Relaxed surfaces of SmGaGe (P3m1)

Miller indices refer to the conventional cell with roughly a = 4.2 Å, c = 4.3 Å. A slab's termination, or an adsorbate's site, needn't be the most stable one. Unless it was free, the lattice is the bulk crystal's, which may come from another functional.

A (01-11) slab (3 Ga, 3 Ge and 3 Sm atoms), relaxed in RPBE with the first 3 atoms held:
9
Lattice="4.2407 0 0 -2.1204 5.7203 0 0 0 21.5625" pbc="T T F"
Ga 0 4.522 10.546
Sm 2.12 2.36 10.759
Ge 0 0.146 11.017
Ga 2.12 2.044 7.525
Ge 0 3.383 8.132
Sm 2.12 5.626 8.056
Sm 0 4.74 13.498
Ga 0 1.258 13.597
Ge 2.12 2.633 13.838

A (01-11) slab (3 Ga, 3 Ge and 3 Sm atoms), relaxed in RPBE with the first 5 atoms held:
9
Lattice="4.2407 0 0 -2.1204 5.7203 0 0 0 21.5625" pbc="T T F"
Ga 2.12 2.044 6.275
Sm 2.12 5.626 6.806
Ge 0 3.383 6.882
Ga 0 4.522 9.296
Sm 2.12 2.36 9.509
Ge 0 0.143 9.889
Sm 0 4.754 12.264
Ga 0 1.272 12.449
Ge 2.12 2.647 12.599

A (01-11) slab (3 Ga, 3 Ge and 3 Sm atoms), relaxed in RPBE with the first 5 atoms held:
9
Lattice="4.2407 0 0 -2.1204 5.7203 0 0 0 21.5625" pbc="T T F"
Ge 2.12 2.633 6.475
Ga 0 1.258 6.716
Sm 0 4.74 6.815
Ge 0 0.146 9.296
Sm 2.12 2.36 9.553
Ga 0 4.565 9.919
Ge 0 3.386 12.279
Sm 2.12 5.639 12.291
Ga 2.12 2.04 12.811

A (01-11) slab with C added as an adsorbate (1 C, 6 Ga, 6 Ge and 6 Sm atoms), relaxed in RPBE with the first 10 atoms held:
19
Lattice="2.1204 5.7203 0 -8.4815 0 0 0 0 21.5625" pbc="T T F"
Ge -6.361 2.633 6.475
Ge -2.12 2.633 6.475
Ga -4.241 1.258 6.716
Ga 0 1.258 6.716
Sm -4.241 4.74 6.815
Sm 0 4.74 6.815
Ge -4.241 0.146 9.296
Ge 0 0.146 9.296
Sm -6.361 2.36 9.553
Sm -2.12 2.36 9.553
Ga -4.22 4.597 9.837
Ga -0.04 4.551 9.971
C -5.749 2.597 12.053
Ge -3.954 3.348 12.104
Sm -4.63 0.338 12.258
Sm -6.479 4.981 12.348
Ge -0.563 3.675 12.482
Ga -2.08 1.776 12.911
Ga -7.268 1.908 13.078

A (01-11) slab with C added as an adsorbate (1 C, 6 Ga, 6 Ge and 6 Sm atoms), relaxed in RPBE with the first 10 atoms held:
19
Lattice="2.1204 5.7203 0 -8.4815 0 0 0 0 21.5625" pbc="T T F"
Ge -6.361 2.633 6.475
Ge -2.12 2.633 6.475
Ga -4.241 1.258 6.716
Ga 0 1.258 6.716
Sm -4.241 4.74 6.815
Sm 0 4.74 6.815
Ge -4.241 0.146 9.296
Ge 0 0.146 9.296
Sm -6.361 2.36 9.553
Sm -2.12 2.36 9.553
Ga -0.01 4.561 9.855
Ga -4.24 4.67 10.042
Ge 0.041 3.114 12.09
C -4.249 5.496 12.124
Ge -4.268 3.351 12.285
Sm 1.885 5.632 12.262
Sm -1.905 5.495 12.357
Ga -2.126 2.216 13.061
Ga -6.387 1.814 13.225

A (01-11) slab with C added as an adsorbate (1 C, 6 Ga, 6 Ge and 6 Sm atoms), relaxed in RPBE with the first 10 atoms held:
19
Lattice="2.1204 5.7203 0 -8.4815 0 0 0 0 21.5625" pbc="T T F"
Ga -6.361 2.044 6.275
Ga -2.12 2.044 6.275
Sm -6.361 5.626 6.806
Sm -2.12 5.626 6.806
Ge -4.241 3.383 6.882
Ge 0 3.383 6.882
Ga -4.241 4.522 9.296
Ga 0 4.522 9.296
Sm -6.361 2.36 9.509
Sm -2.12 2.36 9.509
Ge -4.244 0.105 9.784
Ge 0.021 0.156 9.848
C -2.551 2.167 12.008
Ga -4.341 1.326 12.145
Sm -3.715 4.397 12.224
Sm 0.404 5.502 12.316
Ge -6.185 2.931 12.662
Ge -1.034 2.866 12.893
Ga -7.652 1.075 13.213

A (01-11) slab (6 Ga, 6 Ge and 6 Sm atoms), relaxed in RPBE with the first 10 atoms held:
18
Lattice="2.1204 5.7203 0 -8.4815 0 0 0 0 21.5625" pbc="T T F"
Ge -6.361 2.633 6.475
Ge -2.12 2.633 6.475
Ga -4.241 1.258 6.716
Ga 0 1.258 6.716
Sm -4.241 4.74 6.815
Sm 0 4.74 6.815
Ge -4.241 0.146 9.296
Ge 0 0.146 9.296
Sm -6.361 2.36 9.553
Sm -2.12 2.36 9.553
Ga -4.24 4.569 9.922
Ga 0.001 4.569 9.923
Ge -4.236 3.373 12.281
Ge 0.003 3.373 12.28
Sm -6.357 5.619 12.291
Sm -2.118 5.623 12.289
Ga -6.359 2.021 12.794
Ga -2.119 2.019 12.794
